Relaxed crystal structures

Ba3LaCuAs4 (P4/mmm), relaxed in r2SCAN:
{"group": "P4/mmm", "cell": {"a": 4.291, "c": 15.982}, "sites": [["Ba", "1a", 0, 0, 0], ["Ba", "2g", 0, 0, 0.23], ["La", "1d", 0.5, 0.5, 0.5], ["Cu", "1c", 0.5, 0.5, 0], ["As", "2g", 0, 0, 0.4249], ["As", "2h", 0.5, 0.5, 0.1417]]}

Ba3LaCuAs4 (Cm), relaxed in r2SCAN:
{"group": "Cm", "cell": {"a": 11.894, "b": 4.334, "c": 11.307, "beta": 109.66}, "sites": [["La", "2a", 0, 0, 0.335], ["Ba", "2a", -0.0251, 0, 0.6428], ["Ba", "2a", 0.1734, 0, 0.1124], ["Ba", "2a", 0.8077, 0, 0.8763], ["Cu", "2a", 0.2322, 0, 0.5385], ["As", "2a", 0.346, 0, 0.3944], ["As", "2a", 0.6661, 0, 0.5785], ["As", "2a", 0.4557, 0, 0.1039], ["As", "2a", 0.5237, 0, 0.9066]]}

Ba3LaCuAs4 (Pmmn), no spin, relaxed in r2SCAN:
{"group": "Pmmn", "origin": 2, "cell": {"a": 4.473, "b": 33.708, "c": 7.498}, "sites": [["As", "4e", 0.25, 0.0004, 0.2297], ["La", "4e", 0.25, 0.0546, 0.913], ["Ba", "4e", 0.25, 0.9465, 0.5876], ["As", "4e", 0.25, 0.8847, 0.9253], ["As", "4e", 0.25, 0.8827, 0.2526], ["Ba", "4e", 0.25, 0.1804, 0.913], ["Ba", "4e", 0.25, 0.8163, 0.5848], ["As", "2a", 0.25, 0.25, 0.2532], ["As", "2b", 0.25, 0.75, 0.2514], ["Cu", "2a", 0.25, 0.25, 0.5861], ["Cu", "2b", 0.25, 0.75, 0.9215]]}

Ba3LaCuAs4 (Pm), relaxed in r2SCAN:
{"group": "Pm", "cell": {"a": 7.482, "b": 4.529, "c": 67.076, "beta": 91.96}, "sites": [["La", "1a", 0, 0, 0], ["Ba", "1b", 0.4932, 0.5, -0.0008], ["As", "1a", 0.3273, 0, 0.0274], ["As", "1b", 0.8555, 0.5, 0.0254], ["La", "1a", 0.6847, 0, 0.0528], ["La", "1b", 0.1854, 0.5, 0.0534], ["As", "1a", 0.0266, 0, 0.0798], ["As", "1b", 0.533, 0.5, 0.0791], ["La", "1a", 0.3745, 0, 0.1061], ["La", "1b", 0.8742, 0.5, 0.1061], ["As", "1a", 0.7189, 0, 0.1325], ["As", "1b", 0.2183, 0.5, 0.1326], ["La", "1a", 0.064, 0, 0.1593], ["La", "1b", 0.5637, 0.5, 0.1589], ["As", "1a", 0.4173, 0, 0.1857], ["As", "1b", 0.8991, 0.5, 0.1854], ["La", "1a", 0.7536, 0, 0.2125], ["Ba", "1b", 0.2562, 0.5, 0.2129], ["As", "1b", 0.6049, 0.5, 0.2425], ["As", "1b", 0.9316, 0.5, 0.2449], ["Ba", "1a", 0.7744, 0, 0.2746], ["Ba", "1b", 0.2759, 0.5, 0.278], ["As", "1a", 0.1187, 0, 0.3087], ["As", "1a", 0.4519, 0, 0.3085], ["Ba", "1a", 0.7958, 0, 0.3423], ["Ba", "1b", 0.2948, 0.5, 0.3393], ["As", "1b", 0.6387, 0.5, 0.373], ["As", "1b", 0.9718, 0.5, 0.3731], ["Ba", "1a", 0.8146, 0, 0.4038], ["Ba", "1b", 0.3156, 0.5, 0.4068], ["As", "1a", 0.1585, 0, 0.4375], ["As", "1a", 0.4916, 0, 0.4375], ["Ba", "1a", 0.8354, 0, 0.4713], ["Ba", "1b", 0.3345, 0.5, 0.4683], ["As", "1b", 0.6784, 0.5, 0.502], ["As", "1b", 1.0114, 0.5, 0.502], ["Ba", "1a", 0.8544, 0, 0.5328], ["Ba", "1b", 0.3553, 0.5, 0.5358], ["As", "1a", 0.1983, 0, 0.5665], ["As", "1a", 0.5312, 0, 0.5665], ["Ba", "1a", 0.8753, 0, 0.6003], ["Ba", "1b", 0.3742, 0.5, 0.5974], ["As", "1b", 0.7181, 0.5, 0.631], ["As", "1b", 0.0511, 0.5, 0.631], ["Ba", "1a", 0.8937, 0, 0.6618], ["Ba", "1b", 0.3956, 0.5, 0.6651], ["As", "1a", 0.2365, 0, 0.6952], ["As", "1a", 0.5702, 0, 0.696], ["Ba", "1a", 0.9157, 0, 0.7291], ["Ba", "1b", 0.4095, 0.5, 0.7275], ["As", "1a", 0.2607, 0, 0.7631], ["As", "1b", 0.7622, 0.5, 0.7612], ["Cu", "1a", 0.5906, 0, 0.7618], ["Cu", "1b", 0.0942, 0.5, 0.7623], ["Ba", "1a", 0.9349, 0, 0.7965], ["Ba", "1b", 0.4383, 0.5, 0.7963], ["Cu", "1a", 0.2794, 0, 0.8303], ["Cu", "1b", 0.7796, 0.5, 0.8304], ["As", "1a", 0.6113, 0, 0.8304], ["As", "1b", 0.1113, 0.5, 0.8301], ["Ba", "1a", 0.9577, 0, 0.8645], ["Ba", "1b", 0.4571, 0.5, 0.8645], ["As", "1a", 0.3038, 0, 0.8983], ["As", "1b", 0.8034, 0.5, 0.8982], ["Cu", "1a", 0.6355, 0, 0.8984], ["Cu", "1b", 0.1356, 0.5, 0.8984], ["Ba", "1a", 0.979, 0, 0.9325], ["Ba", "1b", 0.4786, 0.5, 0.9327], ["Cu", "1a", 0.3183, 0, 0.9674], ["Cu", "1b", 0.8211, 0.5, 0.9673], ["As", "1a", 0.6571, 0, 0.9658], ["As", "1b", 0.1471, 0.5, 0.9669]]}

Ba3LaCuAs4 (Pc), relaxed in r2SCAN:
{"group": "Pc", "cell": {"a": 33.644, "b": 8.839, "c": 7.654, "beta": 93.93}, "sites": [["La", "2a", 0, 0.1244, 0], ["Ba", "2a", -0.0017, 0.6226, -0.0068], ["As", "2a", 0.0514, 0.1156, 0.6882], ["As", "2a", 0.0546, 0.6379, 0.6677], ["La", "2a", 0.1068, 0.1237, 0.365], ["La", "2a", 0.1056, 0.6255, 0.3559], ["As", "2a", 0.1568, 0.1372, 0.0508], ["As", "2a", 0.1615, 0.6227, 0.03], ["Ba", "2a", 0.2163, 0.1171, 0.7402], ["La", "2a", 0.2112, 0.6168, 0.7109], ["As", "2a", 0.2794, 0.1548, 0.1235], ["As", "2a", 0.2767, 0.6208, 0.4308], ["Ba", "2a", 0.3408, 0.1097, 0.7904], ["Ba", "2a", 0.344, 0.6077, 0.7937], ["As", "2a", 0.4065, 0.6437, 0.1644], ["As", "2a", 0.4064, 0.1352, 0.4694], ["Ba", "2a", 0.4712, 0.1094, 0.8359], ["Ba", "2a", 0.4707, 0.6101, 0.8357], ["As", "2a", 0.5351, 0.1403, 0.2037], ["As", "2a", 0.535, 0.6383, 0.5089], ["Ba", "2a", 0.5995, 0.1102, 0.8757], ["Ba", "2a", 0.5997, 0.6094, 0.8744], ["As", "2a", 0.664, 0.6382, 0.2402], ["As", "2a", 0.6628, 0.1371, 0.5486], ["Ba", "2a", 0.7294, 0.114, 0.9008], ["Ba", "2a", 0.7291, 0.6174, 0.9215], ["Cu", "2a", 0.7968, 0.1268, 0.2661], ["Cu", "2a", 0.7967, 0.6259, 0.2676], ["As", "2a", 0.7983, 0.1258, 0.6005], ["As", "2a", 0.7959, 0.6276, 0.6013], ["Ba", "2a", 0.8652, 0.1231, 0.955], ["Ba", "2a", 0.8654, 0.6244, 0.955], ["As", "2a", 0.9348, 0.1209, 0.3076], ["As", "2a", 0.9313, 0.6296, 0.3096], ["Cu", "2a", 0.9356, 0.123, 0.645], ["Cu", "2a", 0.9339, 0.63, 0.6394]]}

Ba3LaCuAs4 (P21/c), relaxed in r2SCAN:
{"group": "P2_1/c", "cell": {"a": 33.787, "b": 8.802, "c": 7.656, "beta": 93.49}, "sites": [["La", "4e", 0.0007, 0.3737, 0.2542], ["As", "4e", 0.0504, 0.3864, 0.9393], ["As", "4e", 0.0554, 0.8741, 0.9185], ["Ba", "4e", 0.1098, 0.3668, 0.6276], ["La", "4e", 0.1047, 0.8669, 0.5976], ["As", "4e", 0.1727, 0.4047, 0.0079], ["As", "4e", 0.1701, 0.87, 0.3158], ["Ba", "4e", 0.2337, 0.3605, 0.673], ["Ba", "4e", 0.2371, 0.8578, 0.6748], ["As", "4e", 0.2997, 0.8919, 0.042], ["As", "4e", 0.2986, 0.3826, 0.3509], ["Ba", "4e", 0.3648, 0.363, 0.7003], ["Ba", "4e", 0.3642, 0.8682, 0.7209], ["Cu", "4e", 0.4321, 0.3764, 0.0631], ["Cu", "4e", 0.4316, 0.8762, 0.0651], ["As", "4e", 0.4338, 0.3755, 0.3981], ["As", "4e", 0.4308, 0.8778, 0.3987], ["Ba", "4e", 0.5004, 0.3736, 0.7493]]}

Ba3LaCuAs4 (P2/c), relaxed in r2SCAN:
{"group": "P2/c", "cell": {"a": 33.585, "b": 8.863, "c": 7.656, "beta": 94.4}, "sites": [["La", "2e", 0, 0.1242, 0.25], ["La", "2e", 0, 0.6242, 0.25], ["As", "4g", 0.0513, 0.1383, 0.943], ["As", "4g", 0.0551, 0.6169, 0.9246], ["Ba", "4g", 0.1085, 0.1205, 0.6206], ["La", "4g", 0.1061, 0.6227, 0.6144], ["As", "4g", 0.1763, 0.1337, 0.3073], ["As", "4g", 0.1703, 0.6206, 0.3071], ["Cu", "4g", 0.1733, 0.1345, 0.9786], ["Cu", "4g", 0.1711, 0.6236, 0.9699], ["Ba", "4g", 0.2412, 0.1164, 0.6708], ["Ba", "4g", 0.2415, 0.6109, 0.648], ["As", "4g", 0.3065, 0.1386, 0.0306], ["As", "4g", 0.3076, 0.6383, 0.3382], ["Ba", "4g", 0.3711, 0.109, 0.7052], ["Ba", "4g", 0.3712, 0.6099, 0.7068], ["As", "4g", 0.4356, 0.6398, 0.0758], ["As", "4g", 0.4356, 0.1395, 0.3807], ["Ba", "2f", 0.5, 0.8904, 0.25], ["Ba", "2f", 0.5, 0.3906, 0.25]]}

Ba3LaCuAs4 (P21/m), relaxed in r2SCAN:
{"group": "P2_1/m", "cell": {"a": 8.333, "b": 4.511, "c": 15.18, "beta": 89.89}, "sites": [["La", "2e", -0.0007, 0.25, 0.1333], ["Ba", "2e", 0.4963, 0.25, 0.1273], ["Ba", "2e", 0.0076, 0.25, 0.6231], ["Ba", "2e", 0.4992, 0.25, 0.6267], ["As", "2e", 0.7519, 0.25, 0.2941], ["As", "2e", 0.7448, 0.25, 0.457], ["As", "2e", 0.216, 0.25, 0.9623], ["Cu", "2e", 0.7819, 0.25, 0.96], ["As", "2e", 0.7735, 0.25, 0.7994]]}

Ba3LaCuAs4 (Pmn21), no spin, relaxed in r2SCAN:
{"group": "Pmn2_1", "cell": {"a": 4.499, "b": 15.215, "c": 8.326}, "sites": [["La", "2a", 0, 0.1275, 0], ["Ba", "2a", 0, 0.1339, 0.4975], ["Ba", "2a", 0, 0.6264, 0.0056], ["Ba", "2a", 0, 0.6234, 0.4969], ["As", "2a", 0, 0.2948, 0.7562], ["As", "2a", 0, 0.4575, 0.7505], ["As", "2a", 0, 0.9626, 0.2519], ["Cu", "2a", 0, 0.9606, 0.7446], ["As", "2a", 0, 0.8013, 0.7158]]}

Ba3LaCuAs4 (P21/c), relaxed in r2SCAN:
{"group": "P2_1/c", "cell": {"a": 8.36, "b": 7.748, "c": 17.679, "beta": 90.11}, "sites": [["La", "4e", 0.0007, 0.7443, 0.0613], ["Ba", "4e", 0.5006, 0.7445, 0.0635], ["Ba", "4e", 0.9748, 0.2538, 0.1849], ["Ba", "4e", 0.5087, 0.265, 0.1791], ["As", "4e", 0.2244, 0.4137, 0.0606], ["Cu", "4e", 0.2319, 0.0966, 0.0654], ["As", "4e", 0.2489, 0.9355, 0.1819], ["As", "4e", 0.2266, 0.9355, 0.9494], ["As", "4e", 0.2476, 0.3862, 0.8011]]}

Ba3LaCuAs4 (P2/c), no spin, relaxed in r2SCAN:
{"group": "P2/c", "cell": {"a": 16.89, "b": 8.879, "c": 7.689, "beta": 89.93}, "sites": [["La", "2e", 0, 0.141, 0.25], ["La", "2e", 0, 0.6161, 0.25], ["As", "4g", 0.1046, 0.1183, 0.5919], ["As", "4g", 0.1123, 0.6398, 0.5641], ["Cu", "4g", 0.1061, 0.118, 0.9135], ["Ba", "4g", 0.2442, 0.1144, 0.2641], ["Ba", "4g", 0.2404, 0.6092, 0.2257], ["As", "4g", 0.3735, 0.1407, 0.5971], ["As", "4g", 0.3729, 0.6374, 0.9018], ["Ba", "2f", 0.5, 0.1089, 0.25], ["Ba", "2f", 0.5, 0.6093, 0.25]]}

Ba3LaCuAs4 (P21/c), relaxed in r2SCAN:
{"group": "P2_1/c", "cell": {"a": 33.758, "b": 8.968, "c": 7.64, "beta": 95.01}, "sites": [["Ba", "4e", 0.0643, 0.1416, 0.275], ["Ba", "4e", 0.0643, 0.6422, 0.2725], ["Ba", "4e", 0.1928, 0.6335, 0.3295], ["Ba", "4e", 0.1977, 0.1433, 0.2893], ["Ba", "4e", 0.322, 0.1288, 0.3411], ["Ba", "4e", 0.3276, 0.624, 0.3734], ["La", "4e", 0.4469, 0.6318, 0.4017], ["La", "4e", 0.4476, 0.1155, 0.3877], ["Cu", "4e", 0.2597, 0.6325, 0.0062], ["Cu", "4e", 0.3938, 0.13, 0.7068], ["As", "4e", 0.0001, 0.1093, 0.5974], ["As", "4e", 0.1275, 0.1136, 0.95], ["As", "4e", 0.1273, 0.606, 0.6443], ["As", "4e", 0.2581, 0.0977, 0.6536], ["As", "4e", 0.2612, 0.6418, 0.6847], ["As", "4e", 0.3929, 0.1383, 0.0299], ["As", "4e", 0.3931, 0.6096, 0.0558], ["As", "4e", 0.4993, 0.1267, 0.7505]]}
